Relaxed surfaces of Ag2GeSe2S (Cmc21)

Miller indices refer to the conventional cell with roughly a = 12.5 Å, b = 7.3 Å, c = 6.7 Å. A slab's termination, or an adsorbate's site, needn't be the most stable one. Unless it was free, the lattice is the bulk crystal's, which may come from another functional.

A (100) slab (8 Ag, 4 Ge, 4 S and 8 Se atoms), relaxed in r2SCAN+rVV10:
24
Lattice="6.5637 0 0 0 7.2202 0 0 0 24.3986" pbc="T T F"
Se 5.845 1.482 7.129
Se 2.563 5.738 7.129
Ag 3.501 0.77 7.996
Ag 0.219 6.45 7.996
Ge 6.382 2.5 9.12
Ge 3.101 4.72 9.12
S 2.182 2.623 9.164
S 5.464 4.598 9.164
Ag 3.206 1.138 10.973
Ag 6.488 6.082 10.973
Se 5.817 1.39 11.089
Se 2.535 5.83 11.089
Se 2.535 2.22 13.31
Se 5.817 5 13.31
Ag 6.488 2.472 13.426
Ag 3.206 4.748 13.426
S 5.464 0.988 15.235
S 2.182 6.233 15.235
Ge 3.101 1.11 15.279
Ge 6.382 6.11 15.279
Ag 0.219 2.84 16.402
Ag 3.501 4.38 16.402
Se 2.563 2.128 17.27
Se 5.845 5.092 17.27

A (101) slab (16 Ag, 8 Ge, 8 S and 16 Se atoms), relaxed in r2SCAN+rVV10 with the first 20 atoms held:
48
Lattice="7.2202 0 0 0 13.7622 0 0 0 25.4656" pbc="T T F"
Se 5.809 4.535 10.612
Se 5.022 11.416 10.612
S 2.64 2.617 11.22
S 0.97 9.498 11.22
Ag 1.081 4.599 11.381
Ag 2.529 11.48 11.381
Ge 4.737 3.057 12.031
Ge 6.093 9.938 12.031
Se 5.809 1.062 12.497
Se 5.022 7.944 12.497
Ag 1.081 1.672 12.969
Ag 2.529 8.553 12.969
Se 1.411 6.1 13.497
Se 2.199 12.981 13.497
S 4.58 4.182 14.104
S 6.25 11.063 14.104
Ag 6.139 6.164 14.266
Ag 4.692 13.045 14.266
Ge 2.483 4.622 14.916
Ge 1.127 11.504 14.916
Se 1.231 2.57 7.425
Se 2.38 9.451 7.425
S 4.474 1.006 8.184
S 6.356 7.887 8.184
Ag 1.65 4.758 8.456
Ag 1.96 11.639 8.456
Ag 6.229 2.735 8.763
Ag 4.602 9.616 8.763
Ge 2.535 1.469 9.039
Ge 1.075 8.35 9.039
Se 2.365 6.59 9.925
Se 1.246 13.471 9.925
Ag 5.844 0.14 10.012
Ag 4.986 7.021 10.012
Se 1.238 2.706 15.375
Se 2.373 9.587 15.375
Ag 6.128 3.738 16.073
Ag 4.703 10.619 16.073
Ag 2.519 0.589 16.268
Ag 1.091 7.47 16.268
Se 5.067 1.001 16.422
Se 5.763 7.882 16.422
S 2.73 5.61 16.986
S 0.88 12.491 16.986
Ge 4.945 5.931 17.261
Ge 5.885 12.812 17.261
Se 6.038 4.474 18.546
Se 4.793 11.355 18.546

A (011) slab (20 Ag, 10 Ge, 10 S and 20 Se atoms), relaxed in r2SCAN+rVV10 with the first 22 atoms held:
60
Lattice="9.7578 0 0 0 12.0961 0 0 0 27.1174" pbc="T T F"
S 6.152 0 11.327
Se 6.735 4.073 11.312
Se 6.735 8.023 11.312
Ge 2.011 6.048 11.905
Ag 2.087 1.665 12.057
Ag 2.087 10.431 12.057
S 9.596 6.048 12.632
Se 9.525 1.975 13.211
Se 9.525 10.121 13.211
Ge 5.222 0 13.421
Ag 5.366 4.383 13.512
Ag 5.366 7.713 13.512
Se 4.064 1.975 13.741
Se 4.064 10.121 13.741
S 3.481 6.048 13.756
Ge 9.097 0 14.333
Ag 9.174 4.383 14.485
Ag 9.174 7.713 14.485
S 6.925 0 15.061
Se 6.854 4.073 15.64
Se 6.854 8.023 15.64
Ge 2.551 6.048 15.849
Se 4.747 1.82 8.042
Se 4.747 10.276 8.042
Ge 1.326 0 8.072
Ag 7.203 1.547 8.215
Ag 7.203 10.549 8.215
Se 9.579 1.848 8.739
Se 9.579 10.248 8.739
S 8.519 6.048 8.756
Ag 0.417 4.348 9.216
Ag 0.417 7.748 9.216
Ge 4.546 0 9.511
Ag 4.759 3.701 9.775
Ag 4.759 8.395 9.775
S 2.458 0 10.276
Se 2.409 4.065 10.754
Se 2.409 8.032 10.754
Ge 7.887 6.048 10.866
Ag 8.173 1.632 10.983
Ag 8.173 10.464 10.983
Ag 2.802 1.629 16.047
Ag 2.802 10.467 16.047
S 0.829 0 16.125
Se 1.401 4.034 16.173
Se 1.401 8.062 16.173
Ge 6.317 6.048 16.816
Ag 6.623 1.673 16.942
Ag 6.623 10.423 16.942
S 4.167 6.048 17.451
Ag 9.2 4.527 17.719
Ag 9.2 7.569 17.719
Se 4.338 2.065 18.127
Se 4.338 10.031 18.127
Ge 9.659 0 18.266
Ge 3.474 0 18.468
Se 8.513 1.979 18.665
S 7.534 6.048 18.693
Se 8.513 10.117 18.665
S 1.661 0 19.693

A (010) slab (20 Ag, 10 Ge, 10 S and 20 Se atoms), relaxed in r2SCAN+rVV10:
60
Lattice="6.5637 0 0 0 12.0961 0 0 0 30.5108" pbc="T T F"
S 2.021 0 7.352
Se 2.773 4.145 7.393
Se 2.773 7.951 7.393
Ge 0.056 0 8.166
Ag 0.384 3.871 8.231
Ag 0.384 8.225 8.231
Se 5.327 1.896 8.367
Se 5.327 10.2 8.367
Ge 3.218 6.048 8.615
S 5.642 6.048 8.82
Ag 2.605 1.954 8.907
Ag 2.605 10.142 8.907
Ag 0.027 1.8 10.658
S 2.291 6.048 10.736
Ag 0.027 10.296 10.658
Ge 6.495 6.048 10.924
Se 2.523 2.028 11.489
Se 2.523 10.068 11.489
Se 5.95 4.083 12.023
Se 5.95 8.013 12.023
Ge 3.19 0 12.387
S 5.549 0 12.402
Ag 3.399 4.504 12.405
Ag 3.399 7.593 12.405
S 2.296 0 14.497
Ge 6.494 0 14.501
Ag 0.088 4.324 14.526
Ag 0.088 7.772 14.526
Se 2.663 4.102 14.883
Se 2.663 7.995 14.883
Se 5.945 1.947 15.628
Se 5.945 10.15 15.628
Ag 3.37 1.724 15.984
Ge 3.213 6.048 16.01
S 5.578 6.048 16.014
Ag 3.37 10.372 15.984
Ag 0.117 1.544 18.105
S 2.267 6.048 18.109
Ge 6.472 6.048 18.124
Ag 0.117 10.552 18.105
Se 2.668 1.965 18.488
Se 2.668 10.131 18.488
Se 5.805 4.02 19.021
Se 5.805 8.076 19.021
Ge 3.213 0 19.587
S 5.573 0 19.775
Ag 3.309 4.248 19.852
Ag 3.309 7.848 19.852
Ag 5.887 4.094 21.604
Ag 5.887 8.002 21.604
S 2.36 0 21.691
Ge 6.5 0 21.896
Se 2.045 4.152 22.143
Se 2.045 7.944 22.143
Ag 3.666 2.177 22.28
Ge 3.338 6.048 22.345
Ag 3.666 9.919 22.28
Se 6.054 1.903 23.118
Se 6.054 10.193 23.118
S 5.302 6.048 23.159

A (111) slab (12 Ag, 6 Ge, 6 S and 12 Se atoms), relaxed in r2SCAN+rVV10 with the first 12 atoms held:
36
Lattice="7.0436 0 0 3.3429 9.0288 0 0 0 27.0742" pbc="T T F"
S 8.397 7.204 11.707
Ag 4.576 4.131 11.764
Ag 6.168 8.327 12.101
Se 6.12 2.257 12.719
Ag 1.717 2.959 13.004
Se 4.673 6.308 13.211
Ge 9.471 6.639 13.65
Se 2.728 0.867 14.191
Ge 4.973 1.324 14.497
Se 8.325 4.917 14.683
S 9.391 8.446 15.171
Ag 5.685 5.242 15.367
S 1.161 2.367 7.166
Se 9.231 5.998 7.906
Ag 8.362 8.301 8.182
Ag 6.394 3.444 8.302
Se 4.482 1.639 8.595
Ag 4.085 7.334 8.936
Ge 2.174 1.929 8.98
Se 5.9 5.424 9.76
Ge 8.22 5.509 9.967
Se 1.209 0.312 10.38
S 2.291 3.672 10.69
Ag 5.51 0.564 10.764
Ag 4.626 8.875 16.218
S 4.938 2.91 16.276
Ag 2.931 4.447 16.696
Se 1.208 2.263 17.314
Se 6.101 7.073 17.34
Ag 8.947 7.801 17.507
Ge 6.108 2.361 18.191
Ag 2.98 1.014 18.54
Ge 4.773 5.593 18.453
Se 2.574 5.725 18.959
Se 5.287 0.549 19.39
S 5.9 4.112 19.61

A (023) slab (24 Ag, 12 Ge, 12 S and 24 Se atoms), relaxed in r2SCAN+rVV10 with the first 34 atoms held:
72
Lattice="12.0961 0 0 6.048 12.6641 0 0 0 25.7601" pbc="T T F"
Ge 12.096 2.9 10.779
Ag 4.383 2.946 10.942
Ag 7.713 2.946 10.942
S 6.048 7.075 11.006
Ge 12.096 8.848 11.011
S 12.096 0.628 11.076
Se 10.121 7.65 11.103
Se 14.071 7.65 11.103
Ag 4.383 8.972 11.128
Ag 7.713 8.972 11.128
Se 4.073 0.448 11.63
Se 8.023 0.448 11.63
Ge 12.096 12.476 12.65
Ag 7.713 12.522 12.813
Ag 16.479 12.522 12.813
S 12.096 3.988 12.877
Ge 6.048 5.761 12.882
S 12.096 10.205 12.947
Se 4.073 4.563 12.974
Se 8.023 4.563 12.974
Ag 10.431 5.884 12.999
Ag 13.761 5.884 12.999
Se 8.023 10.024 13.501
Se 16.169 10.024 13.501
Ge 6.048 9.389 14.521
S 6.048 0.9 14.748
Ag 10.431 9.435 14.684
Ag 13.761 9.435 14.684
Se 1.975 1.475 14.845
Se 10.121 1.475 14.845
Ge 12.096 2.673 14.753
S 6.048 7.117 14.818
Ag 4.383 2.797 14.87
Ag 7.713 2.797 14.87
Se 4.135 0.711 6.858
Se 7.961 0.711 6.858
S 12.096 0.61 7.275
Se 4.203 6.248 7.402
Se 7.893 6.248 7.402
Ge 6.048 1.445 7.845
Ag 2.124 1.698 8.025
Ag 9.972 1.698 8.025
Ag 4.422 8.575 8.252
Ag 7.674 8.575 8.252
Ge 6.048 5.696 8.749
Ge 6.048 12.027 9.031
S 6.048 3.358 9.161
Ag 9.721 6.045 9.173
Ag 14.471 6.045 9.173
S 12.096 10.06 9.174
Ag 10.544 12.099 9.199
Ag 13.648 12.099 9.199
Se 8.058 10.815 9.261
Se 16.134 10.815 9.261
Se 1.983 3.544 9.766
Se 10.113 3.544 9.766
Se 10.091 7.005 15.439
Se 14.101 7.005 15.439
Ge 12.096 6.004 15.75
Ag 4.318 5.702 15.938
Ag 7.778 5.702 15.938
Ag 7.687 11.897 16.058
Ag 16.505 11.897 16.058
S 12.096 4.011 16.605
S 6.048 10.111 16.618
Ge 12.096 12.125 16.624
Se 10.123 10.938 16.795
Se 14.069 10.938 16.795
Se 3.973 3.722 17.454
Se 8.123 3.722 17.454
Ge 6.048 2.848 17.67
S 6.048 0.833 18.463

A (112) slab (16 Ag, 8 Ge, 8 S and 16 Se atoms), relaxed in r2SCAN+rVV10 with the first 18 atoms held:
48
Lattice="7.0436 0 0 -0.3578 14.0296 0 0 0 25.6454" pbc="T T F"
Ag 0.875 9.257 10.932
Se 1.281 0.513 11.048
Se 2.42 7.175 11.235
Ag 5.06 7.748 11.73
Ag 5.685 0.6 11.8
S 4.696 12.184 11.865
Se 6.071 5.386 12.182
S 2.347 3.697 12.644
Ge 1.273 5.721 12.618
Ag 2.468 13.122 12.599
Se 0.973 10.853 13.001
Ge 5.771 11.025 13.523
Ag 4.576 3.777 13.832
Se 4.624 9.063 13.948
Se 6.12 1.696 14.135
Ag 1.717 2.269 14.631
Ag 1.984 9.151 14.701
S 1.353 6.705 14.766
Se 0.953 7.802 7.129
Se 4.46 5.928 7.865
Ge 6.06 7.478 8.142
Se 5.79 12.34 8.137
S 1.221 3.622 8.912
Ag 1.896 6.041 8.881
Ag 5.056 0.344 9.025
Se 2.448 10.466 9.004
Ag 1.122 12.566 9.427
Ag 6.108 4.801 9.568
Ge 4.564 11.071 9.625
S 5.744 9.072 9.828
Se 4.609 2.487 10.173
Ge 2.279 2.577 10.487
Se 2.453 13.963 15.082
S 5.731 12.13 15.545
Ge 5.092 0.202 15.608
Ag 6.249 7.718 15.64
Ag 1.35 11.675 15.726
Se 4.7 5.445 15.896
Ge 2.457 5.641 16.468
Ag 4.208 10.21 16.545
Ag 5.732 3.256 16.758
Se 1.305 3.699 17.052
Ag 3.221 2.123 17.278
S 5.307 0.918 17.683
Ge 1.029 8.841 17.78
Se 2.143 10.83 18.002
S 2.49 7.215 18.102
Se 5.86 8.56 18.086

A (110) slab (8 Ag, 4 Ge, 4 S and 8 Se atoms), relaxed in r2SCAN+rVV10:
24
Lattice="6.5637 0 0 0 7.0436 0 0 0 25.1339" pbc="T T F"
Se 5.87 2.301 7.082
S 2.252 4.697 7.119
Ge 0.295 4.214 7.808
Ag 3.519 2.743 8.104
Se 5.753 5.695 9.179
Ag 6.481 1.278 9.424
Ag 3.143 5.34 9.396
Se 2.525 0.914 9.678
Ag 6.46 4.303 11.281
Ge 3.079 2.04 11.628
S 5.451 1.985 11.678
Se 2.494 4.281 11.694
Se 5.776 5.748 13.439
Ge 6.361 0.945 13.506
S 2.17 1 13.456
Ag 3.178 5.726 13.853
Se 5.807 2.071 15.455
Ag 3.199 1.707 15.71
Ag 6.425 4.689 15.737
Se 2.471 4.333 15.955
Ag 0.237 0.242 17.03
Ge 3.576 5.815 17.326
S 5.534 5.331 18.014
Se 2.588 0.684 18.052

A (113) slab (20 Ag, 10 Ge, 10 S and 20 Se atoms), relaxed in r2SCAN+rVV10 with the first 22 atoms held:
60
Lattice="7.0436 0 0 2.9851 19.7234 0 0 0 24.5102" pbc="T T F"
Ag 5.06 3.351 10.54
Se 6.071 0.947 10.64
Ge 2.07 12.175 10.733
S 5.333 18.933 10.849
Se 7.967 10.172 10.865
Ge 1.273 1.215 11.121
S 4.696 7.719 11.326
Ag 5.327 10.147 11.622
Se 9.105 16.734 12.029
Ag 7.561 18.837 12.036
Ag 2.468 8.538 12.19
Se 0.973 6.235 12.254
Ag 4.702 17.228 12.604
Se 5.713 14.824 12.703
Ge 5.771 6.328 12.796
Se 4.624 4.325 12.928
S 1.99 13.087 12.912
Ge 7.959 15.092 13.184
S 1.353 1.872 13.39
Ag 1.984 4.301 13.685
Se 5.762 10.887 14.092
Ag 4.218 12.991 14.099
S 4.288 19.169 7.081
Se 6.094 8.421 7.775
Se 7.521 17.56 7.896
Ag 1.905 1.469 8.139
Se 2.797 6.625 8.092
Ag 9.279 19.317 8.479
Ge 5.328 17.921 8.574
Ag 4.898 10.313 8.82
Se 4.235 15.893 8.829
S 5.95 4.93 8.915
Ge 4.92 6.838 9.046
Ag 1.414 8.467 9.068
S 8.118 13.435 9.254
Ag 8.685 15.873 9.495
Ag 1.209 5.4 9.73
Se 2.408 2.971 10.034
Ag 6.031 14.477 9.984
Se 4.378 12.221 10.325
Se 4.722 0.525 14.276
Ag 6.256 2.8 14.452
Se 2.416 9.491 14.646
Ag 9.005 18.08 14.683
Ge 2.494 0.523 14.892
S 5.539 7.215 14.902
Ag 8.086 11.826 14.957
Ag 8.024 7.485 15.17
Se 4.5 18.155 15.207
Ag 5.414 15.64 15.406
S 8.103 15.716 15.395
Ge 4.643 9.383 15.583
Ag 4.756 4.989 15.864
Se 2.157 5.391 16.26
Ge 1.062 3.407 16.549
Ge 9.024 13.888 16.452
Se 4.231 13.788 16.748
S 2.423 1.706 16.838
Se 5.937 3.071 17.104
Se 7.458 12.59 17.365

A (112) slab (16 Ag, 8 Ge, 8 S and 16 Se atoms), relaxed in r2SCAN+rVV10 with the first 20 atoms held:
48
Lattice="7.0436 0 0 -0.3578 14.0296 0 0 0 26.1184" pbc="T T F"
Ag 1.359 13.228 10.899
S 1.353 3.634 11.034
Ag 1.984 6.08 10.969
Se 2.37 10.865 11.351
Ag 6.168 4.572 11.768
S 5.69 9.177 11.813
Ge 4.616 11.2 11.787
Se 4.673 2.303 12.17
Ge 2.428 2.475 12.692
Ag 0.875 9.257 13.001
Se 1.281 0.513 13.117
Se 2.42 7.175 13.304
Ag 5.06 7.748 13.799
Ag 5.685 0.6 13.87
S 4.696 12.184 13.935
Se 6.071 5.386 14.251
S 2.347 3.697 14.714
Ge 1.273 5.721 14.688
Ag 2.468 13.122 14.668
Se 0.973 10.853 15.071
Se 2.743 3.888 7.516
S 4.732 8.961 7.941
Se 6.465 2.217 8.001
Ag 0.646 5.181 8.327
Ge 1.624 2.341 8.802
Ag 5.091 4.145 8.816
Ag 5.277 11.12 8.759
S 2.588 0.412 8.962
Se 0.896 7.621 9.083
Ag 2.744 9.452 9.287
Ge 5.726 8.021 9.674
Ag 4.851 1.159 9.758
Se 4.594 6.102 10.364
Se 5.73 12.815 10.49
Ge 5.772 11.037 15.623
Ag 2.24 8.874 16.004
Ag 4.442 4.018 16.108
Se 6.024 1.907 16.183
Se 4.801 8.99 16.201
Ge 4.753 0.117 16.761
S 1.376 6.619 16.829
Ag 1.696 2.516 16.854
Ag 5.773 6.61 16.85
Se 2.544 0.042 17.202
S 5.562 12.4 17.417
Ge 2.339 5 18.127
Se 4.569 5.089 18.557
Se 0.852 3.646 19.073

A (130) slab (20 Ag, 10 Ge, 10 S and 20 Se atoms), relaxed in r2SCAN+rVV10 with the first 24 atoms held:
60
Lattice="6.5637 0 0 0 18.4998 0 0 0 26.6604" pbc="T T F"
Ag 0.01 0.013 11.175
Se 5.868 12.667 11.151
Ag 3.292 12.298 11.414
Se 2.586 0.253 11.559
S 2.205 4.334 11.921
Ge 6.41 4.303 12.075
Ge 3.128 16.606 12.225
S 5.487 16.576 12.379
Se 5.868 2.156 12.741
Ag 0.01 8.611 12.886
Ag 3.292 2.396 13.125
Se 2.586 8.242 13.149
Se 5.868 6.031 13.512
Ag 0.01 11.876 13.535
Ag 3.292 5.662 13.775
Se 2.586 12.116 13.92
S 2.205 16.197 14.281
Ge 6.41 16.166 14.435
Ge 3.128 9.97 14.586
S 5.487 9.939 14.739
Se 5.868 14.02 15.101
Ag 0.01 1.974 15.246
Se 2.586 1.606 15.509
Ag 3.292 14.26 15.485
S 2.101 17.54 7.057
Se 5.772 15.147 7.916
Ge 0.202 17.185 7.96
Se 2.721 3.083 8.245
Ag 3.432 16.131 8.622
Se 5.487 0.431 8.775
Se 2.81 6.78 8.922
Ag 2.724 0.562 8.992
Ag 0.35 2.54 9.061
S 2.28 10.959 9.502
Ge 3.193 4.693 9.83
Ag 0.408 6.868 9.78
S 5.624 4.648 9.98
Ge 0.338 10.812 10.344
Se 5.596 8.924 10.414
Ag 0.007 15.235 10.426
Ag 2.854 8.756 10.63
Se 2.597 14.89 10.772
Se 5.879 17.883 15.888
Ag 6.136 5.516 16.03
Se 2.314 5.349 16.247
Ag 3.289 17.537 16.234
Ge 3.62 3.461 16.316
S 2.342 9.625 16.681
Ge 6.475 9.58 16.831
Ag 3.69 7.405 16.88
S 5.562 3.314 17.158
Ag 3.631 11.733 17.6
Se 6.092 7.493 17.738
Ag 6.006 13.711 17.669
Se 2.206 13.842 17.885
Ag 0.15 16.641 18.038
Se 6.003 11.19 18.415
Ge 3.483 15.588 18.7
Se 2.491 17.626 18.744
S 5.383 15.233 19.603

A (130) slab (32 Ag, 16 Ge, 16 S and 32 Se atoms), relaxed in r2SCAN+rVV10 with the first 22 atoms held:
96
Lattice="6.5637 0 0 0 18.4998 0 0 0 33.7418" pbc="T T F"
S 5.487 9.939 14.739
Se 5.868 14.02 15.101
Ag 0.01 1.974 15.246
Se 2.586 1.606 15.509
Ag 3.292 14.26 15.485
Ag 0.01 5.24 15.896
Se 5.868 17.895 15.872
Ag 3.292 17.526 16.135
Se 2.586 5.48 16.28
S 2.205 9.561 16.642
Ge 6.41 9.53 16.796
Ge 3.128 3.334 16.946
S 5.487 3.303 17.1
Se 5.868 7.384 17.462
Ag 0.01 13.838 17.607
Ag 3.292 7.624 17.846
Se 2.586 13.469 17.87
Se 5.868 11.258 18.233
Ag 0.01 17.104 18.256
Ag 3.292 10.889 18.496
Se 2.586 17.344 18.641
S 2.205 2.925 19.002
S 2.11 17.671 7.229
Se 5.792 15.248 8.031
Ge 0.173 17.306 8.043
Se 2.739 3.129 8.238
Se 5.383 0.591 8.652
Ag 3.406 16.153 8.694
Ag 0.33 2.65 8.993
Se 2.736 6.893 8.986
Ag 2.638 0.674 9.253
S 1.994 10.94 9.39
Ge 3.19 4.777 9.787
Ag 0.329 7.018 9.847
S 5.625 4.732 9.963
Se 5.325 8.997 10.335
Ge 0.106 10.877 10.392
Ag 6.558 15.239 10.562
Ag 2.559 8.874 10.809
Se 2.581 14.854 10.819
Ag 0.03 0.24 10.933
Se 5.619 12.737 11.199
Ag 3.069 12.004 11.344
Se 2.51 0.268 11.792
S 2.264 4.361 11.867
Ge 6.47 4.338 12.034
Ge 3.12 16.576 12.257
S 5.486 16.683 12.376
Ag 0.02 8.588 12.602
Se 5.919 2.196 12.725
Ag 3.369 2.507 13.183
Se 2.529 8.163 13.291
Se 5.927 6.057 13.493
Ag 6.543 11.922 13.518
Ag 3.38 5.564 13.792
Se 2.564 12.108 13.907
S 2.198 16.166 14.316
Ge 6.403 16.173 14.416
Ge 3.132 9.979 14.594
Ge 6.414 2.884 19.148
Ge 3.121 15.191 19.326
S 5.48 15.197 19.425
Se 5.846 0.756 19.835
Ag 0.098 7.3 19.95
Ag 3.261 0.942 20.224
Se 2.645 6.807 20.249
Se 5.811 4.701 20.451
Ag 0.087 10.357 20.559
Se 2.637 10.668 21.016
Ag 3.302 4.275 21.14
S 2.204 14.681 21.366
Ge 6.402 14.788 21.485
Ge 3.188 8.525 21.707
S 5.546 8.503 21.875
Se 5.792 12.596 21.95
Ag 6.351 0.86 22.398
Se 2.337 0.127 22.543
Ag 3.311 12.624 22.809
Ag 5.841 3.99 22.933
Se 5.863 16.509 22.923
Ag 3.276 16.125 23.18
Ge 3.388 1.987 23.35
Se 2.043 3.867 23.407
S 2.344 8.132 23.779
Ag 3.611 5.846 23.895
Ge 6.472 8.087 23.955
S 5.276 1.923 24.352
Ag 5.92 12.19 24.489
Ag 3.612 10.214 24.749
Se 6.018 5.971 24.756
Ag 0.124 15.21 25.048
Se 2.101 12.273 25.09
Se 6.021 9.735 25.503
Ge 3.455 14.057 25.698
Se 2.51 16.116 25.711
S 5.392 13.692 26.513

A (312) slab (20 Ag, 10 Ge, 10 S and 20 Se atoms), relaxed in r2SCAN+rVV10 with the first 26 atoms held:
60
Lattice="9.6278 0 0 0.2617 12.4019 0 0 0 27.9435" pbc="T T F"
Ag 8.108 7.687 11.583
S 6.29 1.97 11.679
Ge 7.705 3.771 11.657
Ag 7.754 12.173 12.001
Se 6.497 5.696 12.08
Se 6.533 9.87 12.129
Ag 2.614 12.017 12.302
Ge 2.177 8.022 12.406
Ag 1.998 4.1 12.72
S 9.255 3.601 13.434
Se 9.793 8.091 13.542
Se 9.829 12.266 13.591
Ag 5.401 1.439 13.983
S 3.844 8.123 14.079
Ge 5.26 9.925 14.058
Ag 5.047 5.925 14.401
Se 3.826 3.622 14.529
Se 4.051 11.849 14.481
Ag 9.534 5.768 14.702
Ge 9.098 1.773 14.807
Ag 9.18 10.254 15.121
S 6.809 9.755 15.835
Se 7.085 1.843 15.942
Se 7.121 6.018 15.991
Ag 2.955 7.593 16.384
Ge 2.552 3.676 16.458
Se 1.729 9.726 7.291
Ag 3.189 11.485 8.223
S 4.627 3.618 8.453
Ag 6.981 3.841 8.672
Se 5.471 12.345 8.766
Ge 0.393 9.786 9.121
S 8.588 8.128 9.193
Se 8.879 11.779 9.512
Ge 4.666 1.904 9.85
Se 9.16 3.599 9.814
Ag 0.176 6.124 9.79
Ag 0.942 0.802 9.989
Ag 4.771 5.263 10.266
Ag 4.572 10.643 10.579
Se 2.457 6.099 11.127
S 2.244 9.798 11.062
Se 2.769 1.971 11.222
S 1.174 1.842 16.464
Se 1.572 9.956 16.88
Ag 3.002 12.232 16.878
Ag 6.044 3.987 16.991
Se 1.334 5.564 16.996
Ge 6.653 7.943 17.234
Ag 7.189 11.906 17.184
S 3.994 3.319 18.24
Ge 9.331 10.092 18.153
Ag 4.102 5.789 18.348
Se 4.681 8.22 18.418
S 8.416 8.164 18.649
Se 4.845 11.936 18.716
Ag 0.785 1.032 18.802
Ge 3.436 1.362 19.356
Se 8.676 11.881 19.391
Se 1.988 1.688 21.013

A (210) slab (20 Ag, 10 Ge, 10 S and 20 Se atoms), relaxed in r2SCAN+rVV10 with the first 28 atoms held:
60
Lattice="6.5637 0 0 0 18.8373 0 0 0 28.5139" pbc="T T F"
Ag 0.01 2.472 11.591
Se 5.868 15.348 11.836
Se 2.586 2.419 12.041
Ag 3.292 15.295 12.286
Ag 3.292 10.782 12.521
Se 5.868 11.234 12.547
S 2.205 17.559 12.562
Ge 6.41 17.438 12.662
Ge 3.128 6.98 13.533
S 5.487 6.86 13.634
Se 2.586 13.184 13.649
Ag 0.01 13.637 13.675
Ag 0.01 9.124 13.909
Se 5.868 3.162 14.155
Se 2.586 9.07 14.359
Ag 3.292 3.108 14.604
Ag 3.292 17.433 14.839
S 2.205 5.373 14.88
Se 5.868 17.885 14.865
Ge 6.41 5.252 14.981
Ge 3.128 13.631 15.852
Se 2.586 0.998 15.967
Ag 0.01 1.45 15.993
S 5.487 13.511 15.952
Ag 0.01 15.775 16.228
Se 5.868 9.813 16.473
Se 2.586 15.721 16.678
Ag 3.292 9.76 16.923
Se 5.587 2.147 7.165
S 2.098 4.39 7.858
Ag 3.143 2.155 8.247
Ge 0.153 3.691 8.419
Se 2.623 18.567 9.028
Ag 0.357 0.954 9.054
Se 5.971 8.784 9.367
Ag 3.058 4.259 10.209
S 2.336 11.009 10.2
Se 5.695 4.586 10.274
Ag 3.607 8.821 10.426
Ge 0.382 10.334 10.721
Ge 3.143 0.318 11.202
Ag 6.457 7.008 11.245
S 5.503 0.181 11.262
Se 2.526 6.624 11.326
Se 5.808 5.608 17.188
Ag 3.175 5.224 17.269
Ge 6.425 11.914 17.312
S 2.221 12.051 17.252
Ge 3.664 1.898 17.793
Ag 0.325 3.412 18.088
Se 2.414 7.646 18.24
S 5.617 1.223 18.314
Ag 6.339 7.973 18.305
Se 2.689 3.448 19.147
Ag 3.639 11.278 19.46
Se 5.905 12.502 19.486
Ge 3.435 8.541 20.094
Ag 6.425 10.077 20.266
S 5.38 7.842 20.656
Se 2.305 10.085 21.348
